Relaxed point defects in ZrNbAlC (P-3m1)

Each is one defect in a periodic cell, named by the atoms that it adds and removes. Nearby atoms may have rearranged, and its site needn't be the most stable one. Unless it was free, the lattice is the bulk crystal's, which may come from another functional.

One interstitial He atom (Al6C6HeNb6Zr6), relaxed in r2SCAN with the lattice free:
25
Lattice="-4.8427 -2.7959 0 4.8427 -2.7959 0 0 0 14.3117" pbc="T T T"
C 0.018 -5.536 0.04
C -1.633 -2.74 0.04
C 1.614 -2.708 0.04
Zr 0 -3.661 1.314
Zr 3.228 -3.661 1.314
Zr -3.229 -3.661 1.391
Al -0.881 -5.017 3.77
Al 1.614 -3.746 3.77
Al -0.734 -2.221 3.77
He -3.229 -3.661 3.9
Nb -3.229 -3.661 6.095
Nb 0 -3.661 6.069
Nb 3.228 -3.661 6.069
C 0.02 -5.537 7.276
C -1.634 -2.741 7.276
C 1.614 -2.706 7.276
Nb -1.602 -4.6 8.454
Nb 1.614 -4.579 8.454
Nb -0.013 -1.804 8.454
Al -3.229 -3.661 10.67
Al 0 -3.661 10.675
Al 3.228 -3.661 10.675
Zr -1.616 -4.592 13.058
Zr 1.614 -4.595 13.058
Zr 0.001 -1.796 13.058
